Relaxed surfaces of Ac2O3 (C2/m)

Miller indices refer to the conventional cell with roughly a = 14.9 Å, b = 3.9 Å, c = 19.1 Å, beta = 101.7°. A slab's termination, or an adsorbate's site, needn't be the most stable one. Unless it was free, the lattice is the bulk crystal's, which may come from another functional.

A (201) slab (48 Ac and 72 O atoms), relaxed in PBEsol:
120
Lattice="7.8656 0 0 -1.9664 21.7475 0 0 0 28.4609" pbc="T T F"
O -0.024 18.431 8.377
O 3.954 18.432 8.377
O -0.001 0.127 8.629
O 0.002 7.926 8.762
O 3.933 7.9 8.788
O 5.889 11.481 9.045
Ac 5.897 17.24 9.038
Ac 1.966 17.321 9.041
O 1.978 11.498 9.058
O -0.009 15.107 9.07
O 3.943 15.109 9.063
Ac 0 2.374 9.403
Ac -0.109 20.581 9.512
Ac 4.039 20.583 9.512
Ac 3.932 2.795 9.577
Ac 1.947 6.735 9.558
Ac 5.92 6.736 9.557
Ac 0.002 10.12 9.632
Ac 5.898 13.731 9.581
Ac 1.97 13.759 9.571
Ac 3.932 10.095 9.661
O 0.001 4.911 9.896
O 3.934 5.054 10.025
O 2.122 1.432 10.057
O 5.744 1.436 10.058
O 1.965 19.455 10.194
O 5.897 19.35 10.263
O 1.949 8.997 10.786
O 5.918 8.996 10.783
O -0.002 12.842 11.207
O 3.935 12.866 11.219
O 1.968 16.634 11.401
O 5.897 16.591 11.419
O 0.001 2.513 11.765
O 3.931 2.691 11.875
O 1.951 6.285 11.964
O 5.916 6.284 11.963
O -0.031 20.686 12.213
O 3.962 20.688 12.215
Ac 0.001 4.918 12.546
Ac 1.966 1.345 12.597
Ac 5.899 1.35 12.598
Ac 1.974 11.885 12.585
Ac 5.891 11.886 12.596
Ac 0.002 15.487 12.592
Ac 3.931 15.488 12.595
Ac 1.967 19.031 12.57
Ac 5.898 18.99 12.634
Ac 3.934 5.02 12.663
Ac 1.952 8.418 13.076
Ac 5.915 8.417 13.073
O 0 10.133 13.115
O 3.934 10.121 13.07
O 1.965 14.105 13.302
O 5.9 14.106 13.311
O 0.018 17.801 13.512
O 3.914 17.801 13.52
O 0 7.003 14.144
O 1.937 3.868 14.235
O 5.929 3.858 14.226
O 3.934 7.058 14.168
O 0 0.723 14.316
O 3.932 0.669 14.293
O 1.986 11.672 14.941
O 5.881 11.673 14.948
O -0.001 15.368 15.15
O 3.934 15.368 15.159
O 5.9 19.34 15.346
O 1.965 19.353 15.391
Ac -0.016 21.056 15.388
Ac 3.947 21.056 15.385
Ac 3.932 2.706 15.798
Ac 0.002 10.484 15.827
Ac -0.001 2.808 15.915
Ac 1.967 6.376 15.863
Ac 5.899 6.381 15.864
Ac 3.933 10.442 15.891
Ac 1.969 13.986 15.865
Ac 5.897 13.987 15.869
Ac 0.008 17.588 15.865
Ac 3.925 17.588 15.876
O 1.937 8.785 16.245
O 5.93 8.787 16.247
O 1.949 1.442 16.498
O 5.914 1.442 16.497
O 3.935 5.035 16.586
O -0.001 5.213 16.696
O 0.002 12.883 17.042
O 3.931 12.84 17.06
O 1.964 16.607 17.242
O 5.902 16.632 17.254
O -0.018 20.478 17.678
O 3.95 20.477 17.675
O 0.002 10.124 18.198
O 3.934 10.019 18.267
O 3.932 2.672 18.436
O 2.122 6.291 18.403
O 5.744 6.294 18.404
O -0.001 2.815 18.565
Ac 1.967 19.379 18.8
Ac 5.897 19.354 18.829
Ac 1.945 0.99 18.904
Ac 5.919 0.991 18.903
Ac 3.934 4.932 18.884
Ac 1.86 8.891 18.948
Ac 6.008 8.892 18.949
Ac 0.001 15.742 18.879
Ac 3.929 15.715 18.89
Ac 0 5.352 19.058
Ac 0.002 12.234 19.422
Ac 3.934 12.153 19.42
O 1.956 14.364 19.398
O 5.908 14.367 19.391
O 0.011 17.993 19.416
O 3.921 17.975 19.403
O 5.898 21.548 19.699
O 1.967 21.573 19.673
O 0.001 7.599 19.832
O 1.945 11.041 20.084
O 5.923 11.043 20.084

A (201) slab (24 Ac and 36 O atoms), relaxed in PBEsol with the first 25 atoms held:
60
Lattice="3.9328 0 0 -1.9664 21.7475 0 0 0 28.2654" pbc="T T F"
O 0 2.592 11.911
O 1.966 6.216 11.909
O 0 20.665 12.259
Ac 1.966 11.849 12.546
Ac 0 4.931 12.591
Ac 1.966 1.356 12.666
Ac 0 15.532 12.65
Ac 1.966 19.09 12.676
Ac 1.966 8.373 12.929
O 0 10.164 13.028
O 1.966 14.092 13.275
O 0 17.816 13.564
O 0 7.096 14.035
O 1.966 3.863 14.23
O 0 0.63 14.426
O 1.966 11.658 14.897
O 0 15.382 15.186
O 1.966 19.309 15.433
Ac 0 21.101 15.532
Ac 1.966 6.37 15.795
Ac 0 10.384 15.785
Ac 1.966 13.942 15.81
Ac 0 2.795 15.87
Ac 0 17.625 15.915
O 1.966 8.809 16.201
O 0 18.39 8.395
O 0 0.22 8.619
O 0 7.83 8.718
O 1.967 11.451 8.999
O 0.001 15.066 9.144
Ac 1.966 17.325 9.123
Ac 0 20.681 9.43
Ac 0 2.391 9.481
Ac 1.967 6.602 9.481
Ac 0 10.054 9.515
Ac 1.967 13.728 9.575
O 0 4.947 9.978
O 1.966 1.443 10.301
O 1.966 19.364 10.311
O 1.966 8.95 10.711
O 0 12.773 11.201
O 1.966 16.589 11.51
O 1.966 1.528 16.619
O 0 5.195 16.681
O 0 12.754 17.023
O 1.966 16.717 17.449
O 0 20.515 17.839
O 0 9.979 18.21
O 0 2.843 18.594
O 1.966 6.376 18.571
Ac 1.966 8.959 18.82
Ac 0 15.794 18.92
Ac 1.966 19.368 18.941
Ac 1.966 1.004 19.013
Ac 0 5.072 18.997
Ac 0 12.258 19.349
O 1.966 14.286 19.384
O 0 18 19.586
O 1.966 21.611 19.789
O 1.966 11.007 19.977

A (10-1) slab (48 Ac and 72 O atoms), relaxed in PBEsol with the first 50 atoms held:
120
Lattice="7.8656 0 0 0 21.5374 0 0 0 28.5844" pbc="T T F"
O 1.966 1.697 12.062
O 5.899 1.697 12.062
O 0 5.579 12.091
O 3.933 5.579 12.091
Ac 1.966 14.503 12.333
Ac 5.899 14.503 12.333
Ac 0 21.34 12.251
Ac 3.933 21.34 12.251
Ac 1.966 7.12 12.543
Ac 5.899 7.12 12.543
Ac 0 10.657 12.455
Ac 3.933 10.657 12.455
Ac 0 3.275 12.666
Ac 3.933 3.275 12.666
Ac 1.966 17.975 12.747
Ac 5.899 17.975 12.747
O 1.966 12.198 12.907
O 5.899 12.198 12.907
O 0 16.08 12.937
O 3.933 16.08 12.937
O 0 8.351 13.519
O 3.933 8.351 13.519
O 0 19.223 13.481
O 3.933 19.223 13.481
O 1.966 4.033 14.292
O 5.899 4.033 14.292
O 0 0.595 14.594
O 3.933 0.595 14.594
O 1.966 14.62 14.715
O 5.899 14.62 14.715
O 0 10.928 14.9
O 3.933 10.928 14.9
Ac 0 15.828 15.526
Ac 3.933 15.828 15.526
Ac 0 5.251 15.55
Ac 3.933 5.251 15.55
Ac 1.966 12.312 15.605
Ac 5.899 12.312 15.605
O 1.966 7.009 15.695
O 5.899 7.009 15.695
O 1.966 17.777 15.695
O 5.899 17.777 15.695
Ac 1.966 1.705 15.786
Ac 5.899 1.705 15.786
Ac 0 8.766 15.84
Ac 3.933 8.766 15.84
Ac 0 19.727 15.864
Ac 3.933 19.727 15.864
O 0 3.089 16.49
O 3.933 3.089 16.49
O 0 7.925 8.371
O 0 18.404 8.472
O 3.933 18.397 8.452
O 1.945 4.153 8.592
O 5.92 4.153 8.592
O 1.971 14.703 8.572
O 5.894 14.703 8.572
Ac 1.868 9.016 9.14
Ac 5.998 9.016 9.14
O 3.933 10.994 9.085
Ac 0 16.126 9.247
Ac 3.933 16.136 9.233
Ac 1.973 19.58 9.165
Ac 5.893 19.58 9.165
Ac 0 5.444 9.341
O 0 10.873 9.324
Ac 3.933 5.26 9.444
Ac 1.987 12.609 9.436
Ac 5.879 12.609 9.436
O 0 0.042 9.528
Ac 1.938 1.943 9.523
Ac 5.928 1.943 9.523
O 3.933 21.526 9.535
O 2.129 6.918 10.069
O 5.737 6.918 10.069
O 3.933 3.042 10.355
O 0 3.089 10.359
O 1.972 17.129 10.458
O 5.894 17.129 10.458
O 0 13.709 10.734
O 3.933 13.651 10.73
O 1.949 9.47 11.433
O 5.916 9.47 11.433
O 1.964 20.038 11.503
O 5.902 20.038 11.503
O 1.953 20.861 16.738
O 5.913 20.861 16.738
O 0 13.487 16.82
O 3.933 13.482 16.818
O 1.964 10.075 17.043
O 5.901 10.075 17.043
O 3.933 5.727 17.816
O 0 5.759 17.788
O 0 16.387 17.856
O 3.933 16.37 17.852
O 2.135 1.79 18.329
O 5.73 1.79 18.329
Ac 1.983 17.558 18.531
Ac 5.883 17.558 18.531
O 0 19.456 18.605
Ac 0 10.732 18.736
Ac 3.933 10.718 18.734
O 3.933 19.348 18.714
Ac 1.941 6.82 18.797
Ac 5.925 6.82 18.797
Ac 3.933 3.491 18.906
Ac 0 3.26 19.009
O 0 8.445 19.102
O 3.933 8.43 19.053
Ac 3.933 14.241 19.139
Ac 0 14.26 19.137
Ac 1.865 21.198 19.1
Ac 6.001 21.198 19.1
O 1.968 12.174 19.284
O 5.897 12.174 19.284
O 1.925 4.643 19.705
O 5.941 4.643 19.705
O 1.971 15.515 19.728
O 5.895 15.515 19.728
O 0 0.71 19.947

A (100) slab (24 Ac and 36 O atoms), relaxed in PBEsol:
60
Lattice="3.9328 0 0 0 18.9717 0 0 0 30.3387" pbc="T T F"
O 1.966 10.6 8.11
Ac 0 12.017 8.07
O 1.966 13.465 8.504
O 1.966 7.397 8.724
O 0 17.005 8.889
Ac 0 6.085 9.227
Ac 1.966 15.747 9.336
Ac 1.966 9.31 10.031
O 1.966 1.35 10.084
O 1.966 4.95 10.238
O 0 11.103 10.341
Ac 0 18.957 10.343
O 0 14.348 10.757
O 0 7.717 11.042
Ac 1.966 12.781 11.272
O 1.966 17.341 11.465
Ac 1.966 3.076 11.69
O 0 1.534 12.38
Ac 1.966 6.461 12.537
O 0 4.77 12.592
Ac 0 15.847 12.795
O 1.966 14.443 12.995
O 1.966 11.434 13.259
Ac 1.966 0.315 13.847
O 1.966 8.412 13.983
Ac 0 10.025 14.004
O 0 17.878 14.154
O 1.966 5.595 14.758
O 1.966 2.452 15.007
Ac 0 4.108 15.127
Ac 1.966 13.334 15.211
O 0 14.99 15.332
O 0 11.848 15.58
O 1.966 18.536 16.184
Ac 1.966 7.418 16.335
O 0 9.03 16.355
Ac 0 17.127 16.492
O 0 6.008 17.08
O 0 2.999 17.343
Ac 1.966 1.596 17.544
O 1.966 12.672 17.746
Ac 0 10.981 17.802
O 1.966 15.908 17.958
Ac 0 14.366 18.649
O 0 0.102 18.874
Ac 0 4.661 19.066
O 1.966 9.726 19.296
O 1.966 3.095 19.582
O 1.966 6.339 19.998
Ac 1.966 17.457 19.996
O 0 12.492 20.101
Ac 0 8.132 20.307
O 0 16.092 20.255
Ac 0 1.695 21.003
Ac 1.966 11.357 21.112
O 1.966 0.437 21.45
O 0 10.045 21.615
O 0 3.977 21.834
O 0 6.842 22.229
Ac 1.966 5.425 22.269

A (20-1) slab (24 Ac and 36 O atoms), relaxed in PBEsol with the first 24 atoms held:
60
Lattice="3.9328 0 0 1.9664 18.8916 0 0 0 30.2355" pbc="T T F"
O 3.933 13.409 12.358
Ac 1.966 8.431 12.503
Ac 1.966 18.08 12.847
O 1.966 0.611 13.115
O 1.966 3.725 13.178
Ac 1.966 14.672 13.632
O 3.933 16.361 13.666
Ac 3.933 5.173 13.924
O 1.966 6.714 14.119
O 1.966 9.607 14.547
Ac 3.933 11.095 15.048
O 1.966 12.698 14.952
Ac 1.966 1.891 15.187
O 3.933 3.302 15.542
O 0 0 15.688
O 1.966 15.589 15.834
Ac 3.933 17 16.189
Ac 1.966 7.797 16.328
O 3.933 6.194 16.424
O 3.933 9.285 16.829
O 3.933 12.178 17.257
Ac 1.966 13.718 17.452
O 1.966 2.53 17.71
Ac 3.933 4.219 17.744
Ac 3.933 3.248 8.085
O 1.966 4.629 8.203
O 1.966 1.606 8.609
O 3.933 17.104 8.585
Ac 1.966 18.376 8.942
Ac 3.933 9.324 9.319
O 1.966 10.72 9.397
O 1.966 7.881 9.681
O 1.966 13.87 10.026
Ac 3.933 15.266 10.164
O 3.933 3.888 10.334
Ac 1.966 5.65 10.383
O 1.966 16.718 10.868
O 3.933 0.766 10.967
Ac 1.966 2.185 11.259
Ac 1.966 11.998 11.334
O 3.933 10.056 11.689
O 3.933 6.761 11.771
O 3.933 15.13 18.23
O 3.933 18.275 18.254
Ac 3.933 0.835 18.607
Ac 3.933 10.288 18.87
O 1.966 8.614 19.059
O 1.966 5.458 19.224
Ac 3.933 7.067 19.991
O 3.933 2.83 20.084
O 1.966 11.717 20.104
Ac 3.933 16.781 20.12
O 1.966 18.084 20.374
Ac 3.933 13.394 20.942
O 1.966 14.8 20.909
Ac 1.966 3.935 21.077
O 3.933 9.051 21.38
O 3.933 5.362 21.556
Ac 1.966 10.3 22.153
O 3.933 11.719 22.539
